Relaxed surfaces of SnSi2N4 (R-3)

Miller indices refer to the conventional cell with roughly a = 13.8 Å, c = 9.4 Å. A slab's termination, or an adsorbate's site, needn't be the most stable one. Unless it was free, the lattice is the bulk crystal's, which may come from another functional.

A (11-20) slab (48 N, 24 Si and 12 Sn atoms), relaxed in r2SCAN:
84
Lattice="8.5704 0 0 3.2985 8.5981 0 0 0 26.8943" pbc="T T F"
Sn 9.34 2.115 6.671
N 6.992 7.176 7.604
N 5.191 2.197 7.737
N 9.032 4.075 7.708
N 3.248 4.264 7.75
Si 10.347 5.045 7.81
N 6.693 5.688 7.75
N 4.375 7.457 7.82
Si 11.398 7.993 7.846
N 7.779 0.995 7.851
N 10.274 6.744 7.853
N 2.466 1.41 7.958
Si 3.698 2.583 8.335
Sn 4.776 5.474 8.335
Si 5.778 8.343 8.312
Si 6.453 1.775 8.712
Si 7.746 4.595 8.741
Sn 8.556 7.512 8.886
N 7.084 3.202 9.526
N 6.009 0.494 9.933
N 8.39 5.731 9.855
N 3.733 2.892 10.086
N 5.946 8.162 10.054
N 4.64 5.583 10.393
Sn 3.19 1.245 11.119
Si 4.208 4.112 11.22
Si 5.438 6.921 11.164
Sn 7.244 3.005 11.576
Si 8.39 5.872 11.556
Si 6.149 0.146 11.667
N 9.614 7.045 11.939
N 6.822 6.41 12.066
N 7.53 1.052 12.217
N 8.69 4.29 12.157
N 1.628 1.868 12.28
N 5.471 3.644 12.318
N 2.883 4.427 12.281
N 4.3 7.631 12.302
N 4.674 0.692 12.389
Si 0.555 0.645 12.844
Si 1.518 3.523 12.801
Sn 2.754 6.371 12.83
Si 5.379 3.654 14.05
Si 4.416 0.776 14.094
Sn 6.479 6.526 14.064
N 9.831 3.607 14.506
N 0.464 0.655 14.576
N 4.306 2.431 14.614
N 4.933 5.266 14.593
N 6.35 8.47 14.613
N 5.814 0.009 14.738
N 6.975 3.248 14.677
N 10.981 6.487 14.829
N 8.19 5.853 14.956
Si 8.356 4.153 15.228
Sn 7.261 1.294 15.318
Si 9.413 7.025 15.338
Si 1.727 0.187 15.674
Si 3.795 5.976 15.731
Sn 2.745 3.054 15.776
N 4.593 7.315 16.501
N 2.201 1.407 16.809
N 3.287 4.735 16.84
N 8.496 3.805 16.961
N 9.414 7.166 17.039
N 7.421 1.097 17.368
Sn 9.248 5.385 18.008
Si 8.051 2.524 18.182
Si 10.057 8.302 18.153
Si 2.237 1.716 18.56
Si 3.455 4.554 18.582
Sn 4.457 7.423 18.559
N 3.469 2.889 18.936
N 6.726 3.304 19.043
Si 6.405 4.905 19.048
N 7.529 6.153 19.041
N 2.687 0.035 19.144
N 4.858 5.44 19.074
N 11.11 7.209 19.144
Si 7.457 7.852 19.084
N 5.472 0.224 19.186
N 9.314 2.102 19.157
N 2.241 5.722 19.29
Sn 5.165 2.184 20.224

A (10-10) slab (72 N, 36 Si and 18 Sn atoms), relaxed in r2SCAN:
126
Lattice="9.2091 0 0 0 13.8595 0 0 0 26.1857" pbc="T T F"
N 0.722 4.721 7.211
N 1.85 9.442 7.291
Sn 7.19 3.593 7.386
Sn 3.848 5.902 7.958
Sn 0 9.793 7.968
N 5.474 7.146 8.246
N 5.774 10.316 8.222
N 2.419 2.579 8.259
N 5.343 2.571 8.258
Si 0.921 3.471 8.273
Si 3.898 3.408 8.446
Si 0.681 5.946 8.358
N 8.811 11.772 8.37
N 8.7 2.539 8.522
N 2.149 6.865 8.466
N 5.357 11.436 8.61
N 8.467 6.742 8.665
N 2.41 12.528 8.745
Si 2.165 8.568 8.773
Si 5.21 8.698 8.937
Si 6.933 6.806 9.235
Sn 7.152 12.374 9.346
N 7.037 0.52 9.431
Si 0.892 12.328 9.431
Si 5.571 1.397 9.518
N 3.671 8.972 9.547
Si 3.883 12.369 9.481
N 4.37 0.184 9.586
Sn 2.427 0.932 9.569
N 0.536 0.153 9.83
Si 8.507 1.337 9.761
N 0.994 4.513 9.822
N 0.835 9.007 9.751
N 3.822 4.423 10.012
N 6.647 5.115 9.954
N 6.57 8.571 9.983
Si 5.38 4.226 10.822
Sn 8.391 4.265 10.792
N 5.567 2.487 10.887
Si 2.304 4.026 10.901
N 0.796 11.425 10.93
N 6.9 11.411 11.147
N 3.919 11.732 11.053
N 2.388 2.33 11.199
N 8.442 2.263 11.226
Si 0.685 9.711 11.261
Si 6.891 9.638 11.376
Sn 3.754 9.774 11.452
N 8.411 9.246 12.038
N 2.015 9.224 12.28
N 2.07 4.848 12.397
N 5.516 9.288 12.421
N 5.484 4.767 12.469
Si 6.947 12.549 12.517
Sn 0.804 12.703 12.485
Si 3.915 12.675 12.49
N 8.236 13.697 12.47
N 2.574 13.764 12.467
N 8.408 5.15 12.638
Sn 5.451 1.639 12.727
N 5.451 13.443 12.653
Si 8.465 1.532 12.787
Si 2.348 1.603 12.754
Si 6.861 5.327 13.432
Si 0.744 5.398 13.399
N 0.801 1.779 13.548
Sn 3.758 5.291 13.459
N 3.758 7.346 13.532
N 3.725 2.162 13.716
N 6.636 7.026 13.719
N 0.973 7.092 13.716
Si 5.294 8.114 13.696
Sn 8.405 8.086 13.701
Si 2.262 8.241 13.668
N 7.139 2.082 13.789
N 3.693 11.501 13.764
N 7.194 11.565 13.905
N 0.798 11.543 14.148
Sn 5.456 11.015 14.734
Si 2.318 11.151 14.81
Si 8.524 11.078 14.925
N 6.821 4.6 14.987
N 0.767 4.667 14.959
N 2.31 9.378 15.039
N 5.29 9.057 15.133
Si 6.905 2.903 15.285
N 3.642 4.442 15.299
N 8.413 9.364 15.256
Sn 0.818 2.665 15.393
Si 3.829 2.704 15.363
N 2.562 1.815 16.232
N 5.387 2.507 16.174
N 2.639 12.218 16.202
N 8.215 2.416 16.363
Si 0.702 5.592 16.425
N 8.673 6.777 16.356
N 8.374 11.783 16.434
Sn 6.782 5.998 16.617
N 4.839 6.746 16.599
N 5.539 11.817 16.639
Si 3.639 5.533 16.668
Si 5.326 8.42 16.705
N 2.172 6.409 16.754
Sn 2.058 8.416 16.839
Si 8.317 8.462 16.755
Si 2.276 0.124 16.951
Si 3.999 12.091 17.249
N 6.8 8.262 17.441
Si 7.044 12.221 17.412
N 0.742 0.188 17.52
N 3.852 9.354 17.576
N 7.061 0.065 17.72
Si 5.311 3.522 17.74
N 0.509 4.391 17.664
Si 8.529 0.984 17.828
N 0.398 9.017 17.816
Si 8.288 3.458 17.913
N 3.866 4.359 17.928
N 6.79 4.351 17.926
N 3.736 13.643 17.94
N 3.435 10.474 17.964
Sn 5.361 1.028 18.228
Sn 0 10.996 18.218
Sn 2.019 3.336 18.799
N 7.359 11.347 18.894
N 8.487 2.209 18.974

A (0001) slab (96 N, 48 Si and 24 Sn atoms), relaxed in r2SCAN:
168
Lattice="13.8595 0 0 6.9297 12.0026 0 0 0 25.4533" pbc="T T F"
N 13.967 2.991 7.114
N 9.467 10.414 7.114
N 18.145 10.6 7.114
N 11.511 4.23 7.17
N 18.3 7.854 7.17
N 11.767 11.921 7.17
Sn 13.102 5.904 7.449
N 15.205 6.537 7.443
N 11.918 7.569 7.443
Sn 16.054 8.395 7.449
Sn 12.422 9.706 7.449
N 14.455 9.9 7.443
Si 5.459 1.444 7.624
N 9.261 2.517 7.551
N 4.479 2.724 7.551
Si 12.415 2.84 7.588
Si 9.88 4.006 7.624
Si 5.451 6.553 7.624
N 7.049 6.761 7.551
Si 19.052 9.331 7.588
Si 10.112 11.834 7.588
N 6.761 1.474 8.671
Sn 15.143 2.533 8.67
N 9.203 5.119 8.671
N 4.825 5.41 8.671
Sn 8.481 9.625 8.67
Sn 17.954 11.848 8.67
N 9.016 0.044 8.839
N 2.415 0.787 8.789
Si 8.478 1.678 8.79
N 11.97 1.698 8.789
Si 4.144 3.821 8.79
N 2.459 4.172 8.839
Si 8.167 6.503 8.79
N 9.313 7.787 8.839
N 6.404 9.517 8.789
Si 15.491 5.674 8.966
Si 11.028 7.753 8.966
Si 15.059 10.578 8.966
N 13.81 5.36 9.297
N 16.172 9.28 9.297
N 11.596 9.365 9.297
N 16.146 6.617 10.288
N 11.517 6.714 10.288
N 13.916 10.674 10.288
Si 2.771 0.095 10.369
N 8.744 2.44 10.385
Si 12.391 2.352 10.369
N 4.671 3.21 10.385
N 11.704 3.946 10.412
N 7.374 6.353 10.385
N 18.45 8.163 10.412
Si 5.627 9.555 10.369
N 11.425 11.897 10.412
Sn 5.78 1.49 10.491
N 14.102 2.482 10.485
Sn 9.679 4.261 10.491
Si 12.641 5.394 10.536
Sn 5.33 6.252 10.491
Si 16.727 8.25 10.536
Si 12.21 10.361 10.536
N 8.957 10.551 10.485
N 18.519 10.972 10.485
N 2.297 1.084 11.686
N 11.773 1.447 11.686
N 6.72 9.472 11.686
N 9.382 0.139 11.929
Si 8.593 1.672 11.919
Si 15.138 2.461 11.853
Si 4.081 3.725 11.919
N 2.36 3.808 11.929
Si 8.115 6.606 11.919
N 9.048 8.055 11.929
Si 8.421 9.665 11.853
Si 18.019 11.88 11.853
Sn 15.466 5.686 12.002
Sn 11.05 7.768 12.002
Sn 15.062 10.551 12.002
N 13.419 5.599 12.072
N 16.161 8.821 12.072
N 11.999 9.585 12.072
N 6.887 1.372 12.211
N 9.228 5.278 12.211
N 4.674 5.352 12.211
N 9.185 2.649 13.243
N 4.632 2.724 13.243
N 6.973 6.63 13.243
N 14.3 2.403 13.382
N 8.79 10.42 13.382
N 18.488 11.183 13.382
Sn 2.809 0.233 13.451
Si 5.744 1.396 13.535
Sn 12.253 2.316 13.451
N 11.5 4.194 13.524
Si 9.778 4.277 13.535
Si 5.267 6.33 13.535
N 18.337 7.862 13.524
Sn 5.727 9.453 13.451
N 11.741 11.949 13.524
Si 12.581 5.541 13.6
Si 16.63 8.125 13.6
Si 12.368 10.34 13.6
N 15.946 6.555 13.768
N 11.563 6.918 13.768
N 14.069 10.533 13.768
Si 15.078 2.607 14.917
Si 8.579 9.644 14.917
Si 17.922 11.754 14.917
Sn 8.529 1.75 14.963
Sn 4.18 3.741 14.963
N 16.015 4.056 15.042
N 13.617 5.52 14.968
Sn 8.08 6.512 14.963
N 9.364 8.108 15.042
N 16.13 9.032 14.968
N 11.832 9.453 14.968
N 16.199 11.842 15.042
N 6.486 1.649 15.069
N 9.188 4.792 15.069
N 5.115 5.561 15.069
Si 15.327 5.65 15.084
Si 11.089 7.906 15.084
Si 15.162 10.449 15.084
N 2.343 1.287 15.165
N 11.573 1.385 15.165
N 6.873 9.33 15.165
N 13.909 2.642 16.156
N 9.193 10.639 16.156
N 18.476 10.724 16.156
Si 2.831 0.249 16.487
Si 12.228 2.327 16.487
Si 5.73 9.426 16.487
N 4.546 0.215 16.615
N 11.4 3.829 16.615
N 4.843 7.958 16.615
Si 5.692 1.498 16.663
Si 9.716 4.18 16.663
Si 5.381 6.324 16.663
N 15.749 6.304 16.664
N 11.444 7.214 16.664
N 14.385 10.487 16.664
N 9.034 2.591 16.783
N 4.657 2.883 16.783
Sn 12.576 5.469 16.783
N 7.098 6.528 16.783
Sn 16.695 8.157 16.783
Sn 12.308 10.38 16.783
Si 8.409 1.448 17.829
Si 3.98 3.996 17.829
Si 8.401 6.558 17.829
N 6.81 1.24 17.903
Si 15.304 5.162 17.865
N 9.38 5.278 17.903
N 4.599 5.485 17.903
Si 10.678 8.171 17.865
Si 15.597 10.673 17.865
N 1.942 0.433 18.01
N 12.514 1.465 18.01
Sn 14.617 2.097 18.004
N 6.334 10.105 18.01
Sn 8.368 10.298 18.004
Sn 18.594 11.61 18.004
N 9.419 0.148 18.283
N 2.348 3.772 18.283
N 13.752 5.01 18.34
N 9.022 8.083 18.283
N 16.504 9.405 18.34
N 11.322 9.59 18.34

A (01-12) slab (72 N, 36 Si and 18 Sn atoms), relaxed in r2SCAN with the first 46 atoms held:
126
Lattice="8.5704 0 0 0 13.8595 0 0 0 26.9644" pbc="T T F"
N 1.569 4.684 11.226
N 1.651 9.225 11.195
Sn 5.847 5.757 11.439
N 1.401 13.446 11.506
Sn 1.327 1.633 11.569
N 4.752 0.18 11.659
N 4.916 8.792 11.832
Si 5.016 12.342 11.78
Si 0.485 8.106 11.886
N 4.247 4.654 12.088
Sn 8 11.053 12.297
N 7.697 9.055 12.383
N 3.509 11.734 12.366
Sn 3.206 9.736 12.452
N 6.96 2.276 12.661
N 6.291 11.997 12.918
Si 2.15 12.683 12.864
Si 6.19 8.447 12.969
N 6.454 6.75 13.09
Sn 1.309 5.297 13.18
N 1.235 7.343 13.244
Sn 5.36 1.173 13.31
N 1.067 2.246 13.523
N 0.985 11.564 13.554
N 3.88 2.444 13.848
Si 4.146 4.148 13.753
Si 8.027 2.842 13.897
N 8.127 4.569 13.882
N 2.646 13.809 14.101
Si 2.446 1.666 14.421
Si 6.878 5.665 14.354
N 3.044 9.218 14.398
N 2.753 4.821 14.51
N 5.817 9.038 14.539
Si 6.125 12.194 14.627
N 5.526 4.641 14.65
Si 1.692 8.194 14.694
N 5.924 0.05 14.947
N 0.444 9.29 15.166
Si 0.543 11.017 15.151
N 4.69 11.415 15.201
Si 4.425 9.711 15.295
N 7.585 2.296 15.494
N 7.504 11.614 15.525
Sn 3.211 12.686 15.738
N 7.336 6.516 15.805
Sn 2.99 8.461 7.192
Sn 7.542 13.435 7.239
N 7.417 7.132 7.258
N 3.348 6.308 7.411
N 7.378 1.711 7.599
Si 7.39 5.624 7.832
N 1.672 2.491 7.934
Sn 2.073 4.701 7.916
N 5.931 4.81 7.936
Sn 5.627 2.746 8.04
N 6.167 12.102 8.08
N 1.251 9.061 8.35
Si 0.204 1.67 8.622
Si 3.1 1.896 8.579
Si 4.585 5.796 8.561
N 0.188 4.969 8.652
N 0.536 13.819 8.712
Sn 8.092 8.191 8.814
Sn 4.089 12.173 8.837
N 3.788 0.399 9.04
N 3.761 9.288 9.188
N 3.605 4.588 9.317
N 6.565 9.403 9.437
N 2.207 11.557 9.429
Si 6.702 11.126 9.473
Si 2.149 9.78 9.596
N 5.219 6.88 9.781
Si 0.945 12.67 9.941
N 5.734 2.296 10.106
Si 5.097 8.64 10.051
N 8.501 2.185 10.249
N 8.15 11.64 10.294
Si 4.48 1.225 10.421
Si 0.165 5.303 10.372
N 5.311 11.581 10.355
N 3.066 2.33 10.55
N 8.562 7.002 10.625
Si 3.168 4.118 10.858
N 7.315 4.5 10.919
Si 7.081 2.797 10.994
Sn 7.264 8.528 15.809
N 2.158 7.134 15.967
N 2.301 1.845 16.109
Si 2.371 5.435 16.102
Si 6.379 1.219 16.162
N 1.641 11.551 16.385
N 5.079 2.223 16.64
Sn 5.339 4.256 16.613
Sn 0.603 2.803 16.688
N 0.873 4.791 16.657
N 4.36 9.264 16.969
Si 8.113 5.753 17.227
Si 3.606 1.617 17.277
N 3.569 5.041 17.302
N 3.84 13.755 17.422
Sn 7.464 12.313 17.523
N 7.045 0.494 17.589
N 7.004 4.508 17.839
Sn 2.777 8.007 17.762
N 7.035 9.272 17.771
Si 5.488 9.938 18.035
Si 1.564 11.166 18.173
N 0.032 6.959 18.281
N 1.302 9.433 18.327
N 5.651 11.621 18.274
Si 8.463 8.559 18.364
Si 4.171 12.425 18.405
N 0.523 2 18.641
N 3.254 2.515 18.676
Si 7.492 1.56 18.824
N 3.038 11.432 18.935
N 0.24 11.934 18.876
Si 3.487 4.396 18.989
Si 1.759 2.902 19.347
Si 6.234 3.948 19.318
N 4.916 4.788 19.714
N 4.954 9.104 19.668
N 6.571 2.421 19.833
N 1.946 4.469 19.761
N 4.202 8.301 19.931
